Relaxed structures from a DFT study of these cases:
- the reaction O-H* + MoO2Cl2 → O-MoO2Cl* + HCl at a full inhibitor layer of butanethiol (bound by BuSH + OH* → C4H9S* + H2O; 3.0 per nm²), less one molecule per cell, on hydroxylated monoclinic ZrO2(-111), with 4.5 bridging OH per nm²
- MoO2Cl2 adsorbed on a full inhibitor layer of butanethiol (bound by BuSH + OH* → C4H9S* + H2O; 3.0 per nm²), less one molecule per cell, on hydroxylated monoclinic ZrO2(-111), with 4.5 bridging OH per nm²
- the reaction O-H* + MoO2Cl2 → O-MoO2Cl* + HCl at a full inhibitor layer of butanethiol (bound by BuSH + OH* → C4H9S* + H2O; 3.0 per nm²) on hydroxylated monoclinic ZrO2(-111), with 4.5 bridging OH per nm²
- MoO2Cl2 adsorbed on a full inhibitor layer of butanethiol (bound by BuSH + OH* → C4H9S* + H2O; 3.0 per nm²) on hydroxylated monoclinic ZrO2(-111), with 4.5 bridging OH per nm²
- the reaction [C4H9S]* + MoO2Cl2 → Cl* + [C4H9S]MoO2Cl* at a full inhibitor layer of butanethiol (bound by BuSH + OH* → C4H9S* + H2O; 3.0 per nm²) on hydroxylated monoclinic ZrO2(-111), with 4.5 bridging OH per nm²
- the reaction [C4H9S]* + MoO2Cl2 → Cl* + [C4H9S]MoO2Cl at a full inhibitor layer of butanethiol (bound by BuSH + OH* → C4H9S* + H2O; 3.0 per nm²), less one molecule per cell, on hydroxylated monoclinic ZrO2(-111), with 4.5 bridging OH per nm²

They can include metastable forms and reference structures, such as a clean host or a free molecule. Learned potentials proposed many of the starting structures, and made any amorphous part.

A slab (C16Cl2H44MoO76S4Zr36), relaxed in r2SCAN+rVV10 with the first 45 atoms held:
179
Lattice="11.9703 0 0 -4.9808 11.1149 0 0 0 27.5" pbc="T T F"
H 0.136 2.003 6.001
H 6.455 5.707 6.001
H 0.808 9.414 6
H 7.439 2.711 6.131
H 1.79 6.416 6.131
H -3.862 10.115 6.135
O -0.314 2.757 6.399
O 6.005 6.461 6.4
O 0.357 10.167 6.4
O 7.946 3.331 6.665
O 2.297 7.037 6.664
O -3.355 10.739 6.665
O 10.665 0.424 7.316
O 5.014 4.129 7.315
O -0.636 7.834 7.316
O 4.149 0.677 7.63
O 8.146 0.699 7.563
Zr 9.684 2.355 7.648
O -1.501 4.382 7.631
O 2.496 4.404 7.561
Zr 4.033 6.059 7.648
O -3.155 8.109 7.562
O 4.819 8.087 7.63
Zr -1.617 9.764 7.647
Zr 3.741 2.632 8.046
Zr -1.91 6.337 8.046
Zr 4.411 10.042 8.046
Zr 6.226 0.108 8.101
Zr 0.575 3.813 8.1
Zr 6.894 7.518 8.101
O 1.751 2.014 8.175
O 8.07 5.719 8.178
O 2.42 9.424 8.178
Zr 0.501 0.4 8.405
Zr 6.821 4.106 8.405
Zr 1.17 7.811 8.405
O 5.89 2.14 8.743
O 0.24 5.845 8.743
O 6.559 9.55 8.743
O -0.659 2.231 9.026
O 5.661 5.936 9.027
O 0.01 9.641 9.027
O 8.57 3.07 9.241
O 2.919 6.775 9.241
O -2.731 10.48 9.241
O 3.799 3.005 9.995
O -1.847 6.728 9.97
O 4.462 10.419 9.984
O 6.679 0.187 10.327
O 1.04 3.891 10.315
O 7.334 7.596 10.303
O 0.247 0.327 10.541
O 6.559 4.016 10.544
O 0.915 7.723 10.546
Zr -0.089 5.731 10.834
Zr 6.223 9.446 10.839
Zr 5.549 2.039 10.874
O 4.248 0.46 11.045
O -1.404 4.169 11.017
O 4.918 7.871 11.065
Zr -0.27 2.342 11.166
Zr 6.043 6.032 11.169
Zr 0.396 9.745 11.186
Zr 8.623 3.549 11.253
Zr 2.974 7.245 11.267
Zr -2.682 10.97 11.263
O 9.743 1.73 11.409
O 4.091 5.431 11.42
O -1.553 9.146 11.434
Zr -2.881 7.577 11.544
Zr 8.425 0.162 11.576
Zr 2.804 3.843 11.603
O 1.795 1.878 11.902
O 8.105 5.578 11.853
O 2.473 9.26 11.883
O 7.31 1.994 12.103
O 1.65 5.686 12.087
O -4.007 9.411 12.056
O -1.138 6.593 12.396
O 5.212 10.332 12.428
O 4.564 2.901 12.482
O -0.208 2.82 13.182
O 6.06 6.436 13.218
O 0.482 10.257 13.219
O 8.974 3.65 13.427
O -2.362 11.059 13.434
O 3.344 7.31 13.511
O -3.208 7.467 13.631
O 8.083 0.036 13.684
O 2.525 3.811 13.719
Zr 1.497 1.78 14.046
Zr 7.873 5.456 14
Zr 2.225 9.159 14.021
O 0.885 7.607 14.109
O 0.25 0.184 14.307
Zr 7.741 2.066 14.309
O 6.578 3.865 14.283
Zr 1.992 5.785 14.273
Zr -1.109 7.014 14.324
Zr -3.545 9.478 14.299
Zr 5.238 10.711 14.368
Zr 4.606 3.265 14.518
O 0.099 5.218 14.677
O 6.458 8.917 14.68
O 5.798 1.472 14.776
O 9.805 1.561 14.75
Zr -1.314 3.603 14.773
Zr 5.126 7.369 14.808
O -1.483 8.983 14.754
Zr -0.663 11.024 14.756
O 3.299 1.755 15.095
O -2.329 5.493 15.091
O 3.997 9.178 15.109
O 3.913 5.375 15.267
O 6.893 6.359 15.605
O 0.415 2.666 15.696
S 0.984 9.745 16.335
H 0.945 3 16.437
H 7.177 6.538 16.504
H 7.404 0.54 16.692
S 8.769 2.91 16.655
O 4.903 3.697 16.697
S -2.817 10.186 16.664
H 0.404 0.726 16.872
S 1.975 6.597 16.861
H 7.097 4.576 17.129
Mo 3.672 4.811 17.293
H 0.083 5.162 17.257
H -0.329 6.893 17.298
C 2.171 10.768 17.276
O 2.34 3.767 17.404
Cl 4.924 7.229 17.415
H 3.07 10.157 17.38
C 0.929 0.071 17.568
H 9.302 5.701 17.616
C 0.392 6.136 17.638
H 6.422 9.64 17.583
C 7.876 4.097 17.719
H 5.463 1.746 17.904
H 4.538 0.267 18.101
H 1.477 0.705 18.27
C 6.931 10.292 18.304
H 10.283 0.59 18.411
C 8.789 5.113 18.387
H 7.367 3.49 18.474
C 6.612 0.082 18.631
C 5.32 0.882 18.562
H 7.225 6.552 18.767
H 9.57 4.584 18.945
H 7.476 9.62 18.977
H 7.395 0.689 19.105
C 5.897 11.087 19.097
C 0.482 6.155 19.155
C 8.019 6.042 19.324
H -2.541 7.691 19.258
H 1.794 7.846 19.328
H 4.421 9.502 19.276
H 1.492 10.315 19.267
H 0.09 8.253 19.382
Cl 4.117 5.002 19.526
H 1.216 5.412 19.483
H -0.487 5.827 19.545
C 0.828 7.521 19.731
H 11.397 0.674 19.76
C 4.848 1.341 19.935
H 3.911 1.896 19.869
C 4.984 10.185 19.918
C -3.063 7.077 19.998
H 7.502 5.442 20.081
H 5.584 1.996 20.41
H 4.268 10.764 20.505
H 4.688 0.486 20.597
H -2.311 6.601 20.632
H 8.324 7.748 20.631
H 5.566 9.572 20.61
C 0.883 7.513 21.252
H 1.639 6.81 21.61
H 1.133 8.5 21.644
H -0.077 7.217 21.681

A slab (C16Cl2H44MoO76S4Zr36), relaxed in r2SCAN+rVV10 with the first 45 atoms held:
179
Lattice="11.9703 0 0 -4.9808 11.1149 0 0 0 27.5" pbc="T T F"
H 0.136 2.003 6.001
H 6.455 5.707 6.001
H 0.808 9.414 6
H 7.439 2.711 6.131
H 1.79 6.416 6.131
H -3.862 10.115 6.135
O -0.314 2.757 6.399
O 6.005 6.461 6.4
O 0.357 10.167 6.4
O 7.946 3.331 6.665
O 2.297 7.037 6.664
O -3.355 10.739 6.665
O 10.665 0.424 7.316
O 5.014 4.129 7.315
O -0.636 7.834 7.316
O 4.149 0.677 7.63
O 8.146 0.699 7.563
Zr 9.684 2.355 7.648
O -1.501 4.382 7.631
O 2.496 4.404 7.561
Zr 4.033 6.059 7.648
O -3.155 8.109 7.562
O 4.819 8.087 7.63
Zr -1.617 9.764 7.647
Zr 3.741 2.632 8.046
Zr -1.91 6.337 8.046
Zr 4.411 10.042 8.046
Zr 6.226 0.108 8.101
Zr 0.575 3.813 8.1
Zr 6.894 7.518 8.101
O 1.751 2.014 8.175
O 8.07 5.719 8.178
O 2.42 9.424 8.178
Zr 0.501 0.4 8.405
Zr 6.821 4.106 8.405
Zr 1.17 7.811 8.405
O 5.89 2.14 8.743
O 0.24 5.845 8.743
O 6.559 9.55 8.743
O -0.659 2.231 9.026
O 5.661 5.936 9.027
O 0.01 9.641 9.027
O 8.57 3.07 9.241
O 2.919 6.775 9.241
O -2.731 10.48 9.241
O 3.797 3.004 9.997
O -1.849 6.725 9.973
O 4.46 10.418 9.986
O 6.678 0.189 10.329
O 1.041 3.889 10.316
O 7.335 7.595 10.302
O 0.248 0.327 10.542
O 6.56 4.015 10.543
O 0.914 7.723 10.546
Zr -0.086 5.73 10.838
Zr 6.221 9.445 10.841
Zr 5.547 2.04 10.878
O -1.403 4.171 11.024
O 4.249 0.46 11.055
O 4.918 7.871 11.067
Zr -0.27 2.34 11.164
Zr 6.046 6.03 11.157
Zr 0.396 9.746 11.182
Zr 8.624 3.548 11.252
Zr 2.97 7.242 11.267
Zr -2.683 10.965 11.265
O 9.74 1.73 11.403
O 4.091 5.43 11.412
O -1.553 9.146 11.426
Zr -2.88 7.577 11.548
Zr 8.425 0.162 11.582
Zr 2.805 3.846 11.605
O 1.801 1.875 11.904
O 8.109 5.576 11.853
O 2.466 9.259 11.884
O 7.307 1.996 12.107
O 1.649 5.682 12.093
O -4.007 9.408 12.056
O -1.124 6.612 12.4
O 5.215 10.337 12.433
O 4.565 2.909 12.487
O -0.211 2.807 13.174
O 6.065 6.427 13.199
O 0.472 10.236 13.227
O 8.961 3.653 13.428
O -2.365 11.049 13.444
O 3.328 7.306 13.491
O -3.211 7.461 13.636
O 8.075 0.033 13.686
O 2.527 3.806 13.732
Zr 1.496 1.774 14.039
Zr 7.868 5.458 14.001
Zr 2.219 9.156 14.024
O 0.905 7.589 14.204
O 0.255 0.179 14.333
Zr 7.735 2.061 14.314
O 6.57 3.869 14.324
Zr 2.014 5.769 14.307
Zr -1.104 7.005 14.334
Zr -3.55 9.471 14.314
Zr 5.241 10.705 14.378
Zr 4.591 3.271 14.526
O 0.089 5.206 14.647
O 9.804 1.557 14.733
O 6.457 8.902 14.667
O 5.789 1.462 14.763
Zr -1.32 3.607 14.763
Zr 5.106 7.344 14.762
O -1.485 8.972 14.771
Zr -0.661 11.009 14.765
O 3.289 1.742 15.106
O -2.339 5.496 15.102
O 3.995 9.162 15.094
O 3.985 5.414 15.236
O 6.87 6.351 15.619
O 0.409 2.689 15.671
H 0.914 3.013 16.435
H 7.253 6.688 16.434
S 1.001 9.743 16.355
H 7.377 0.574 16.673
S 8.786 2.892 16.656
O 4.894 3.619 16.729
S -2.879 10.108 16.723
H 0.742 0.954 16.84
S 1.937 6.32 16.937
H 7.169 4.62 17.071
H 6.104 10.126 17.15
H -0.362 6.644 17.29
H 3.113 10.209 17.326
C 2.192 10.793 17.261
Mo 3.929 4.895 17.45
Cl 4.845 7.263 17.395
C 0.929 0.139 17.531
H 0.056 4.934 17.52
C 7.867 4.071 17.699
H 9.33 5.641 17.787
C 0.356 5.956 17.756
H 5.455 1.693 17.902
C 6.583 10.674 17.978
Cl 2.262 3.35 18.064
H 10.909 0.41 18.207
H 4.568 0.228 18.283
H 1.454 0.549 18.397
H 7.267 3.46 18.381
C 8.758 5.017 18.486
C 6.686 0.094 18.639
C 5.38 0.878 18.63
H 7.189 6.449 18.846
H 7.035 8.777 18.897
O 4.511 5.02 19.019
H 7.481 0.714 19.074
H 9.492 4.439 19.06
H -0.107 8.291 19.14
H 1.615 7.986 19.186
H 4.539 9.283 19.231
C 6.66 9.759 19.197
C 0.415 6.209 19.253
H 1.61 10.329 19.282
C 7.94 5.899 19.425
H -2.611 7.538 19.561
C 0.659 7.668 19.616
H 1.189 5.574 19.696
H -0.539 5.879 19.677
C 5.322 9.623 19.912
H 7.402 10.168 19.892
C 5.035 1.441 20.001
H 4.09 1.985 19.982
H 7.365 5.262 20.105
C 8.791 6.877 20.222
H 5.807 2.133 20.349
H 5.007 10.586 20.324
H 4.949 0.642 20.743
H 5.375 8.906 20.734
H -2.469 6.347 20.861
H 8.175 7.507 20.866
C 0.664 7.897 21.119
H 0.842 8.946 21.361
H 1.446 7.307 21.603
H -0.292 7.611 21.564

A slab (C16Cl2H44MoO76S4Zr36), relaxed in r2SCAN+rVV10 with the first 45 atoms held:
179
Lattice="11.9703 0 0 -4.9808 11.1149 0 0 0 27.5" pbc="T T F"
H 0.136 2.003 6.001
H 6.455 5.707 6.001
H 0.808 9.414 6
H 7.439 2.711 6.131
H 1.79 6.416 6.131
H -3.862 10.115 6.135
O -0.314 2.757 6.399
O 6.005 6.461 6.4
O 0.357 10.167 6.4
O 7.946 3.331 6.665
O 2.297 7.037 6.664
O -3.355 10.739 6.665
O 10.665 0.424 7.316
O 5.014 4.129 7.315
O -0.636 7.834 7.316
O 4.149 0.677 7.63
O 8.146 0.699 7.563
Zr 9.684 2.355 7.648
O -1.501 4.382 7.631
O 2.496 4.404 7.561
Zr 4.033 6.059 7.648
O -3.155 8.109 7.562
O 4.819 8.087 7.63
Zr -1.617 9.764 7.647
Zr 3.741 2.632 8.046
Zr -1.91 6.337 8.046
Zr 4.411 10.042 8.046
Zr 6.226 0.108 8.101
Zr 0.575 3.813 8.1
Zr 6.894 7.518 8.101
O 1.751 2.014 8.175
O 8.07 5.719 8.178
O 2.42 9.424 8.178
Zr 0.501 0.4 8.405
Zr 6.821 4.106 8.405
Zr 1.17 7.811 8.405
O 5.89 2.14 8.743
O 0.24 5.845 8.743
O 6.559 9.55 8.743
O -0.659 2.231 9.026
O 5.661 5.936 9.027
O 0.01 9.641 9.027
O 8.57 3.07 9.241
O 2.919 6.775 9.241
O -2.731 10.48 9.241
O 3.798 3.006 9.996
O -1.85 6.722 9.973
O 4.461 10.418 9.985
O 6.678 0.19 10.331
O 1.039 3.891 10.317
O 7.336 7.595 10.302
O 0.247 0.325 10.543
O 6.56 4.015 10.544
O 0.914 7.722 10.546
Zr -0.085 5.73 10.838
Zr 6.221 9.443 10.841
Zr 5.545 2.041 10.878
O -1.402 4.17 11.03
O 4.248 0.46 11.052
O 4.917 7.87 11.063
Zr -0.269 2.339 11.166
Zr 6.047 6.031 11.161
Zr 0.395 9.746 11.185
Zr 8.624 3.549 11.254
Zr 2.97 7.241 11.268
Zr -2.684 10.966 11.265
O 9.739 1.729 11.404
O 4.095 5.43 11.419
O -1.555 9.147 11.425
Zr -2.88 7.577 11.548
Zr 8.424 0.16 11.579
Zr 2.804 3.846 11.606
O 1.801 1.877 11.9
O 8.107 5.575 11.857
O 2.466 9.257 11.883
O 7.308 1.997 12.112
O 1.65 5.685 12.096
O -4.008 9.406 12.058
O -1.12 6.62 12.399
O 5.209 10.328 12.431
O 4.561 2.906 12.483
O -0.215 2.786 13.179
O 6.072 6.449 13.204
O 0.472 10.23 13.226
O 8.967 3.652 13.431
O -2.365 11.052 13.44
O 3.327 7.306 13.496
O -3.212 7.46 13.636
O 8.073 0.033 13.681
O 2.526 3.808 13.73
Zr 1.496 1.765 14.043
Zr 7.868 5.457 14.01
Zr 2.219 9.158 14.025
O 0.908 7.59 14.228
O 0.246 0.171 14.312
Zr 7.731 2.066 14.304
O 6.565 3.867 14.292
Zr 2.012 5.768 14.313
Zr -1.102 7.007 14.332
Zr -3.553 9.468 14.308
Zr 5.235 10.703 14.373
Zr 4.59 3.275 14.52
O 0.089 5.197 14.631
O 6.456 8.907 14.693
O 5.792 1.47 14.764
O 9.777 1.546 14.766
Zr -1.314 3.602 14.766
Zr 5.104 7.346 14.772
O -1.483 8.978 14.76
Zr -0.665 11.016 14.765
O 3.297 1.751 15.098
O -2.33 5.501 15.099
O 3.993 9.164 15.101
O 3.964 5.415 15.251
O 6.844 6.332 15.615
O 0.411 2.656 15.673
S 1.016 9.769 16.352
H 0.903 2.909 16.471
H 7.111 6.437 16.53
H 7.329 0.65 16.683
S 8.833 2.99 16.662
O 4.922 3.635 16.72
S -2.822 10.164 16.677
H 0.427 0.729 16.908
S 1.885 6.273 16.98
H -0.453 6.441 17.18
H 8.681 5.276 17.332
H 3.122 10.297 17.307
C 2.181 10.85 17.256
Cl 4.82 7.243 17.417
H 7.114 4.444 17.49
H 0.066 4.775 17.482
Mo 3.914 4.873 17.455
H 6.346 9.662 17.517
C 0.918 0.031 17.588
C 8.186 4.362 17.674
C 0.279 5.821 17.712
H 5.527 1.811 18.012
Cl 2.286 3.283 18.057
H 4.572 0.351 18.205
H 1.463 0.616 18.334
C 6.875 10.261 18.271
H 10.277 0.612 18.418
C 6.667 0.109 18.643
C 5.388 0.933 18.651
H 7.382 9.538 18.92
O 4.498 4.988 19.026
H -0.433 8.15 18.991
H 7.471 0.688 19.117
C 5.872 11.074 19.087
C 8.454 4.145 19.156
C 0.201 6.105 19.202
H 1.291 7.953 19.206
H 1.558 10.318 19.246
H 9.517 3.922 19.307
H 4.339 9.541 19.263
H 7.902 3.264 19.501
H -0.767 5.725 19.553
H 8.612 6.239 19.621
C 0.32 7.583 19.551
H 0.97 5.526 19.723
H 11.403 0.63 19.758
H 6.995 5.583 19.813
C 4.934 10.196 19.905
H 4.085 1.974 20.044
C 8.055 5.365 19.981
C 4.995 1.372 20.055
H 5.783 1.975 20.515
H 4.246 10.794 20.504
H 5.499 9.554 20.586
H 4.819 0.508 20.701
C 0.163 7.838 21.043
H 0.25 8.901 21.276
H -0.813 7.499 21.4
C 8.312 5.168 21.469
H 0.927 7.309 21.617
H 9.37 4.97 21.663
H 7.742 4.319 21.852
H 8.025 6.049 22.045

A slab (C16H44O74S4Zr36), relaxed in r2SCAN+rVV10 with the first 45 atoms held:
174
Lattice="11.9703 0 0 -4.9808 11.1149 0 0 0 30" pbc="T T F"
H 0.136 2.003 6.001
H 6.455 5.707 6.001
H 0.808 9.414 6
H 7.439 2.711 6.131
H 1.79 6.416 6.131
H -3.862 10.115 6.135
O -0.314 2.757 6.399
O 6.005 6.461 6.4
O 0.357 10.167 6.4
O 7.946 3.331 6.665
O 2.297 7.037 6.664
O -3.355 10.739 6.665
O 10.665 0.424 7.316
O 5.014 4.129 7.315
O -0.636 7.834 7.316
O 4.149 0.677 7.63
O 8.146 0.699 7.563
Zr 9.684 2.355 7.648
O -1.501 4.382 7.631
O 2.496 4.404 7.561
Zr 4.033 6.059 7.648
O -3.155 8.109 7.562
O 4.819 8.087 7.63
Zr -1.617 9.764 7.648
Zr 3.741 2.632 8.046
Zr -1.91 6.337 8.046
Zr 4.411 10.042 8.046
Zr 6.226 0.108 8.101
Zr 0.575 3.813 8.1
Zr 6.894 7.518 8.101
O 1.751 2.014 8.175
O 8.07 5.719 8.178
O 2.42 9.424 8.178
Zr 0.501 0.4 8.405
Zr 6.821 4.106 8.405
Zr 1.17 7.811 8.405
O 5.89 2.14 8.743
O 0.24 5.845 8.743
O 6.559 9.55 8.743
O -0.659 2.231 9.026
O 5.661 5.936 9.027
O 0.01 9.641 9.027
O 8.57 3.07 9.241
O 2.919 6.775 9.241
O -2.731 10.48 9.241
O 3.802 3.004 9.992
O -1.86 6.72 9.979
O 4.459 10.414 9.992
O 6.683 0.191 10.331
O 1.027 3.882 10.306
O 7.345 7.593 10.302
O 0.243 0.318 10.543
O 6.567 4.013 10.541
O 0.911 7.733 10.539
Zr -0.093 5.736 10.843
Zr 6.222 9.437 10.844
Zr 5.557 2.034 10.861
O 4.917 7.868 11.046
O 4.254 0.468 11.064
O -1.401 4.168 11.053
Zr 6.051 6.027 11.135
Zr -0.271 2.328 11.17
Zr 0.396 9.746 11.185
Zr 8.629 3.544 11.264
Zr 2.963 7.243 11.264
Zr -2.686 10.969 11.266
O 9.733 1.72 11.408
O 4.102 5.431 11.419
O -1.557 9.155 11.426
Zr 8.426 0.147 11.598
Zr 2.774 3.864 11.578
Zr -2.876 7.577 11.569
O 1.8 1.874 11.888
O 8.113 5.565 11.883
O 2.459 9.258 11.894
O 1.648 5.691 12.049
O 7.305 1.991 12.125
O -4.004 9.407 12.066
O -1.105 6.658 12.409
O 5.213 10.309 12.45
O 4.57 2.936 12.462
O -0.232 2.736 13.185
O 6.125 6.514 13.155
O 0.48 10.223 13.233
O 8.966 3.652 13.447
O -2.361 11.075 13.449
O 3.302 7.318 13.462
O 8.086 0.011 13.709
O 2.471 3.773 13.676
O -3.209 7.461 13.668
Zr 7.87 5.469 14.039
Zr 2.223 9.135 14.049
Zr 1.501 1.776 14.052
O 0.245 0.175 14.341
Zr 7.751 2.064 14.318
O 0.932 7.572 14.337
Zr -3.548 9.478 14.319
Zr 4.575 3.322 14.414
O 6.582 3.893 14.354
Zr 2.055 5.735 14.36
Zr -1.082 7.004 14.36
Zr 5.245 10.669 14.399
O 0.071 5.168 14.542
O 5.807 1.487 14.745
Zr 5.085 7.263 14.677
O 6.474 8.882 14.72
Zr -0.647 11.042 14.749
O 9.791 1.524 14.789
Zr -1.298 3.597 14.77
O -1.473 8.997 14.77
O 4.153 5.331 14.94
O 3.322 1.8 15.107
O -2.339 5.51 15.118
O 4.005 9.094 15.143
O 0.458 2.705 15.725
O 6.744 6.35 15.728
H 0.998 3.306 16.267
H 7.259 6.944 16.286
S 1.007 9.823 16.372
H 7.57 0.539 16.537
S 8.846 2.986 16.678
S -2.864 10.162 16.701
H 0.261 0.605 16.874
S 2.067 5.731 16.9
H 0.133 7.166 16.948
H -0.323 5.448 17.105
H 8.5 5.295 17.185
C 2.168 10.931 17.239
H 5.874 2.249 17.285
C 0.385 6.213 17.44
H 6.412 9.384 17.402
H 4.616 1.056 17.584
H 7.091 4.335 17.635
H 2.984 10.287 17.566
C -4.209 11.049 17.568
C 8.183 4.368 17.664
C 5.466 1.573 18.046
H 10.032 0.217 18.171
C 6.788 10.054 18.188
H 1.229 0.555 18.342
C 6.541 0.561 18.417
H 4.329 8.964 18.803
H 7.366 1.084 18.919
C 0.269 6.395 18.949
H 7.327 9.413 18.896
C 5.608 10.718 18.89
H 4.207 3.095 18.951
H 0.858 8.454 18.981
C 8.699 4.338 19.094
H 9.795 4.311 19.082
H 1.158 10.954 19.138
C 4.977 2.378 19.242
H -0.786 6.591 19.181
H 8.523 6.465 19.341
H 2.171 7.334 19.28
H 0.531 5.454 19.446
C 1.119 7.53 19.507
C 4.689 9.69 19.538
H 10.96 0.301 19.648
H 8.375 3.419 19.595
H 5.798 2.936 19.7
H 7.13 5.566 19.906
C 8.226 5.557 19.879
H 4.554 1.724 20.009
H 3.816 10.157 19.998
H 5.218 9.131 20.313
C 0.93 7.706 21.007
H -2.097 5.623 21.285
C 8.781 5.596 21.296
H -0.115 7.917 21.25
H 1.534 8.528 21.394
H 1.216 6.8 21.547
H 8.431 6.476 21.839
H 8.477 4.712 21.861

A slab (C16H44O74S4Zr36), relaxed in r2SCAN+rVV10 with the first 45 atoms held:
174
Lattice="11.9703 0 0 -4.9808 11.1149 0 0 0 30" pbc="T T F"
H 0.136 2.003 6.001
H 6.455 5.707 6.001
H 0.808 9.414 6
H 7.439 2.711 6.131
H 1.79 6.416 6.131
H -3.862 10.115 6.135
O -0.314 2.757 6.399
O 6.005 6.461 6.4
O 0.357 10.167 6.4
O 7.946 3.331 6.665
O 2.297 7.037 6.664
O -3.355 10.739 6.665
O 10.665 0.424 7.316
O 5.014 4.129 7.315
O -0.636 7.834 7.316
O 4.149 0.677 7.63
O 8.146 0.699 7.563
Zr 9.684 2.355 7.648
O -1.501 4.382 7.631
O 2.496 4.404 7.561
Zr 4.033 6.059 7.648
O -3.155 8.109 7.562
O 4.819 8.087 7.63
Zr -1.617 9.764 7.648
Zr 3.741 2.632 8.046
Zr -1.91 6.337 8.046
Zr 4.411 10.042 8.046
Zr 6.226 0.108 8.101
Zr 0.575 3.813 8.1
Zr 6.894 7.518 8.101
O 1.751 2.014 8.175
O 8.07 5.719 8.178
O 2.42 9.424 8.178
Zr 0.501 0.4 8.405
Zr 6.821 4.106 8.405
Zr 1.17 7.811 8.405
O 5.89 2.14 8.743
O 0.24 5.845 8.743
O 6.559 9.55 8.743
O -0.659 2.231 9.026
O 5.661 5.936 9.027
O 0.01 9.641 9.027
O 8.57 3.07 9.241
O 2.919 6.775 9.241
O -2.731 10.48 9.241
O 3.802 3.002 9.992
O -1.859 6.72 9.979
O 4.46 10.415 9.993
O 6.683 0.189 10.331
O 1.027 3.883 10.304
O 7.346 7.596 10.304
O 0.243 0.318 10.543
O 6.566 4.012 10.541
O 0.911 7.734 10.541
Zr -0.093 5.734 10.84
Zr 6.221 9.439 10.845
Zr 5.559 2.032 10.859
O -1.403 4.168 11.045
O 4.917 7.87 11.045
O 4.255 0.467 11.064
Zr 6.052 6.028 11.134
Zr -0.273 2.331 11.168
Zr 0.396 9.747 11.192
Zr 8.627 3.542 11.262
Zr 2.963 7.246 11.264
Zr -2.684 10.968 11.265
O 9.735 1.72 11.41
O 4.102 5.433 11.419
O -1.558 9.153 11.425
Zr 8.428 0.146 11.601
Zr 2.776 3.866 11.576
Zr -2.876 7.575 11.57
O 1.797 1.876 11.888
O 8.112 5.563 11.878
O 2.461 9.261 11.896
O 1.648 5.691 12.049
O 7.305 1.988 12.119
O -4.002 9.409 12.072
O -1.107 6.647 12.41
O 4.571 2.935 12.462
O 5.216 10.31 12.455
O -0.229 2.764 13.181
O 6.128 6.517 13.153
O 0.476 10.213 13.242
O 8.961 3.653 13.446
O -2.357 11.079 13.447
O 3.302 7.32 13.461
O 8.09 0.013 13.717
O 2.472 3.775 13.674
O -3.214 7.455 13.665
Zr 1.499 1.784 14.043
Zr 7.87 5.466 14.035
Zr 2.222 9.138 14.052
O 0.252 0.184 14.343
Zr 7.748 2.057 14.325
O 0.932 7.569 14.338
Zr -3.547 9.483 14.309
Zr 4.576 3.316 14.413
O 6.584 3.891 14.369
Zr 2.061 5.738 14.351
Zr -1.082 6.996 14.358
Zr 5.25 10.674 14.407
O 0.074 5.172 14.573
Zr 5.088 7.263 14.677
O 6.486 8.881 14.722
O -1.484 8.981 14.75
O 5.799 1.482 14.754
O 9.813 1.538 14.766
Zr -1.306 3.599 14.768
Zr -0.658 11.038 14.77
O 4.172 5.331 14.913
O 3.308 1.802 15.111
O -2.347 5.503 15.124
O 4.012 9.095 15.135
O 0.455 2.73 15.727
O 6.757 6.357 15.733
H 1.008 3.377 16.201
H 7.286 6.97 16.258
S 0.993 9.777 16.369
H 7.497 0.524 16.704
S 8.769 2.899 16.665
S -2.766 10.188 16.686
H 6.233 10.581 16.776
S 2.173 5.699 16.877
H 1.058 1.148 17.123
H 7.066 4.567 17.088
H 0.186 7.059 17.052
H 5.656 2.182 17.323
H -0.171 5.336 17.323
H 4.443 0.916 17.447
C 2.047 10.896 17.351
C 1.088 0.178 17.615
H 9.206 5.733 17.622
C 0.532 6.142 17.552
C 7.832 4.081 17.693
H 4.702 8.745 17.71
H 2.842 10.265 17.752
C 6.664 10.747 17.775
C 5.207 1.46 18.015
H 7.218 8.702 18.063
H 11.023 0.402 18.248
H 7.325 3.473 18.447
C 8.709 5.117 18.379
C 6.281 0.485 18.476
H 1.542 0.312 18.601
C 6.58 9.444 18.554
C 5.162 8.91 18.69
H 3.765 2.881 18.798
H 7.095 6.485 18.751
H 9.505 4.612 18.94
H 2.352 7.613 18.969
H 0.846 8.506 18.991
H 7.031 1.027 19.069
C 0.594 6.384 19.055
H 0.854 10.855 19.144
C 4.527 2.19 19.164
H 5.135 7.963 19.233
H 4.526 9.617 19.229
C 7.895 5.999 19.321
H -2.726 7.7 19.313
H -0.43 6.457 19.437
C 1.36 7.646 19.432
H 1.051 5.511 19.537
H 7.018 9.602 19.545
H 5.249 2.769 19.748
H 4.045 1.483 19.844
C 8.741 7.046 20.031
H 7.39 5.367 20.061
H -2.461 6.571 20.647
H 8.134 7.675 20.684
C 1.491 7.827 20.937
H 2.025 8.747 21.183
H 2.04 6.995 21.386
H 0.51 7.872 21.417
